Relaxed point defects in CuHgI3 (C2221)

Each is one defect in a periodic cell, named by the atoms that it adds and removes. Nearby atoms may have rearranged, and its site needn't be the most stable one. Unless it was free, the lattice is the bulk crystal's, which may come from another functional.

One interstitial H atom (Cu10HHg10I30, charge +1), loosely relaxed in r2SCAN+rVV10:
51
Lattice="-9.314 3.0529 -6.0462 -9.314 -3.0529 6.0462 0 12.2116 6.0462" pbc="T T T"
Hg -7.548 5.961 -2.811
I -12.522 1.694 -1.644
I -9.304 10.451 -1.569
I -9.384 4.337 -1.478
I -6.221 1.678 -1.359
Hg -2.779 2.089 -0.965
Hg -10.885 0.065 -0.041
Cu -4.532 0.163 -0.019
Cu -13.932 3.063 0.05
Hg -10.899 12.183 -0.004
Hg -10.941 6.166 0.05
Cu -4.649 6.15 0.099
I -15.331 1.36 1.448
I -6.148 4.485 1.408
I -15.439 7.545 1.376
I -6.102 10.602 1.355
I -9.284 7.92 1.496
I -9.34 14.008 1.488
I -9.4 1.83 1.583
I -12.525 4.499 1.691
I -3.176 7.553 1.693
I -12.527 10.597 1.659
I -3.166 1.443 1.797
Hg -7.671 0.109 2.947
Hg -7.787 12.189 2.948
Cu -14.006 6.165 3.037
Cu -4.719 9.158 3.016
Cu -13.99 12.278 2.995
Cu -4.706 3.109 3.068
Hg -7.763 6.145 3.072
Cu -13.835 -0.035 3.187
I -3.198 4.747 4.402
I -12.509 7.802 4.394
I -3.218 10.813 4.39
I -12.462 1.811 4.47
I -9.318 4.384 4.615
I -9.303 10.463 4.564
I -6.11 1.662 4.731
I -15.423 4.765 4.721
I -6.128 7.79 4.699
I -15.425 10.886 4.67
I -9.271 -1.531 4.765
Cu -13.967 9.206 6.014
Cu -4.636 6.135 6.058
Hg -10.907 6.2 6.097
H -9.218 0.203 6.352
I -6.1 10.638 7.392
I -9.319 1.471 7.505
I -9.313 7.968 7.615
I -12.486 10.567 7.675
Hg -7.702 6.17 9.067

One interstitial H atom (Cu10HHg10I30, charge -1), loosely relaxed in r2SCAN+rVV10:
51
Lattice="-9.314 3.0529 -6.0462 -9.314 -3.0529 6.0462 0 12.2116 6.0462" pbc="T T T"
Hg -7.751 6.117 -3.081
I -12.502 1.665 -1.599
I -9.337 4.383 -1.496
I -9.342 10.44 -1.455
I -6.087 1.595 -1.407
Hg -10.873 0.012 0.034
Cu -4.562 0.027 0.032
Cu -13.959 3.031 0.043
Cu -4.566 5.924 -0.048
Hg -10.949 6.171 -0.042
Hg -11.031 12.246 0
I -6.018 4.205 1.232
I -6.106 10.557 1.327
I -15.435 1.36 1.383
I -15.416 7.549 1.404
I -9.3 1.826 1.517
H -6.482 7.443 1.468
I -3.153 7.445 1.535
I -9.796 8.066 1.563
I -9.292 13.936 1.571
I -3.122 1.364 1.736
I -12.505 4.448 1.652
I -12.531 10.676 1.808
Cu -5.492 8.25 2.455
Hg -7.487 6.526 2.63
Cu -13.969 -0.03 3.019
Cu -4.665 3.017 3.044
Cu -14.011 6.08 3.007
Hg -7.681 12.138 3.032
Hg -7.715 0.09 3.101
Cu -14.054 12.3 3.076
I -12.397 1.609 4.29
I -8.954 4.746 4.275
I -3.287 4.767 4.376
I -12.576 7.726 4.429
I -3.127 10.916 4.421
I -9.267 -1.766 4.562
I -15.385 4.599 4.626
I -9.245 10.414 4.648
I -15.453 10.827 4.701
I -6.083 1.688 4.757
I -5.906 8.012 4.986
Hg -10.835 6.081 5.96
Cu -13.944 9.189 6.048
Hg -10.938 -0.041 6.073
Cu -4.566 6.164 6.148
I -9.286 1.825 7.471
I -6.119 10.694 7.496
I -9.346 7.866 7.611
I -12.494 10.536 7.697
Hg -7.763 6.077 9.125

One interstitial H atom (Cu10HHg10I30, charge -3), loosely relaxed in r2SCAN+rVV10:
51
Lattice="-9.314 3.0529 -6.0462 -9.314 -3.0529 6.0462 0 12.2116 6.0462" pbc="T T T"
Hg -7.683 5.949 -2.97
I -9.34 10.598 -1.703
I -9.412 4.248 -1.575
I -12.305 1.414 -1.435
I -6.172 1.617 -1.329
Cu -13.895 2.959 -0.177
Cu -4.392 6.085 -0.069
Hg -10.901 6.172 -0.075
Hg -10.969 12.216 0.003
I -5.801 4.334 1.11
I -9.465 8.187 1.074
I -6.23 10.509 1.268
I -15.323 1.385 1.409
I -15.432 7.495 1.355
I -9.239 13.929 1.407
I -12.582 4.511 1.528
I -12.689 10.556 1.487
I -3.135 1.247 1.656
I -3.273 7.598 1.688
I -9.257 2.589 1.753
H -8.838 4.831 2.145
Hg -8.072 0.168 2.681
Hg -7.944 6.06 2.91
Cu -4.734 2.905 2.953
Cu -13.986 6.111 2.976
Cu -4.86 9.158 3.005
Cu -13.951 -0.033 3.111
Hg -7.705 12.154 3.097
Cu -13.857 12.291 3.089
I -9.622 10.416 4.046
I -12.323 1.61 4.271
I -3.348 4.663 4.286
I -12.563 7.811 4.337
I -3.258 10.764 4.312
I -6.173 1.486 4.548
I -15.328 4.631 4.633
I -6.356 7.722 4.562
I -15.447 10.824 4.585
I -9.108 -1.711 4.757
I -9.368 4.28 5.277
Cu -4.797 6.097 5.879
Cu -14.077 9.155 6.004
Cu -4.62 12.173 6.024
Hg -10.941 -0.057 6.07
Hg -10.979 6.305 6.109
Hg -9.845 11.473 6.862
I -6.017 10.552 7.46
I -9.355 8.172 7.553
I -12.7 10.485 7.685
I -9.388 1.637 7.788
Hg -7.775 6.257 8.846

One interstitial H atom (Cu10HHg10I30, charge -2, atomic moments summing to 0.7 μB), loosely relaxed in r2SCAN+rVV10:
51
Lattice="-9.314 3.0529 -6.0462 -9.314 -3.0529 6.0462 0 12.2116 6.0462" pbc="T T T"
Hg -7.774 6.199 -3.081
I -12.513 1.665 -1.582
I -9.306 4.404 -1.506
I -9.277 10.486 -1.461
I -6.082 1.569 -1.444
Cu -4.546 0.023 0.037
Cu -4.511 5.917 -0.025
Hg -10.953 6.15 -0.006
Hg -11.046 12.199 -0.046
Cu -13.952 3.036 0.082
I -5.926 4.087 1.121
I -6.079 10.527 1.311
I -15.452 1.387 1.416
I -15.458 7.566 1.394
I -9.302 1.814 1.471
H -6.542 7.426 1.517
I -9.826 8.128 1.537
I -9.33 13.903 1.552
I -12.517 4.474 1.699
I -3.283 7.358 1.716
I -3.083 1.341 1.75
I -12.492 10.644 1.812
Cu -5.563 8.217 2.527
Hg -7.451 6.38 2.582
Cu -13.946 0.005 3.031
Cu -14.031 6.16 3.038
Hg -7.713 12.083 2.967
Hg -7.742 0.132 3.132
Cu -4.651 3.018 3.061
Cu -14.049 12.273 3.063
I -8.76 4.564 4.111
I -12.353 1.638 4.271
I -3.29 4.746 4.42
I -12.578 7.807 4.377
I -3.12 10.921 4.411
I -9.27 -1.709 4.635
I -9.259 10.365 4.593
I -15.349 4.596 4.651
I -15.492 10.87 4.714
I -6.056 1.684 4.787
I -6.004 8.05 5.04
Hg -10.764 5.912 5.973
Cu -13.971 9.205 5.996
Hg -10.963 0.005 6.111
Cu -4.621 6.193 6.128
Hg -10.848 12.175 6.051
I -9.318 1.888 7.484
I -6.107 10.724 7.515
I -9.292 8.059 7.644
I -12.513 10.551 7.684
Hg -7.83 6.183 9.02

One interstitial H atom (Cu10HHg10I30, atomic moments summing to 0.8 μB), relaxed in r2SCAN+rVV10:
51
Lattice="-9.314 3.0529 -6.0462 -9.314 -3.0529 6.0462 0 12.2116 6.0462" pbc="T T T"
Hg -7.591 6.025 -2.895
I -12.52 1.716 -1.625
I -9.31 10.423 -1.603
I -6.233 1.67 -1.356
I -9.307 4.354 -1.44
Hg -2.763 1.996 -1.034
Hg -10.903 0.043 -0.045
Cu -4.506 0.168 0.022
Hg -10.955 6.168 -0.012
Hg -10.903 12.148 -0.026
Cu -13.955 3.099 0.057
Cu -4.671 6.158 0.069
I -6.118 4.478 1.411
I -15.445 7.558 1.385
I -6.124 10.604 1.365
I -15.325 1.385 1.462
I -9.301 7.904 1.507
I -9.358 13.982 1.47
I -9.353 1.786 1.564
I -12.507 4.529 1.677
I -3.204 7.552 1.685
I -12.514 10.592 1.697
I -3.184 1.401 1.914
Hg -7.596 0.102 2.969
Cu -14.027 6.147 3.044
Hg -7.752 6.115 3.038
Cu -4.743 9.145 3.018
Hg -7.789 12.214 2.992
Cu -13.982 12.306 3.011
Cu -4.685 3.109 3.091
Cu -13.813 0.024 3.231
I -12.468 1.921 4.43
I -3.194 4.804 4.398
I -12.521 7.78 4.407
I -3.235 10.754 4.405
I -9.314 4.392 4.621
I -9.309 10.435 4.554
I -15.473 4.786 4.713
I -6.146 7.769 4.701
I -15.423 10.882 4.669
I -9.064 -1.509 4.793
I -6.125 1.726 4.772
Cu -13.977 9.2 6.015
Hg -10.909 6.186 6.114
Cu -4.628 6.156 6.08
H -9.234 0.163 6.262
I -9.419 1.415 7.437
I -6.081 10.621 7.375
I -9.347 7.971 7.652
I -12.512 10.578 7.653
Hg -7.706 6.18 9.079
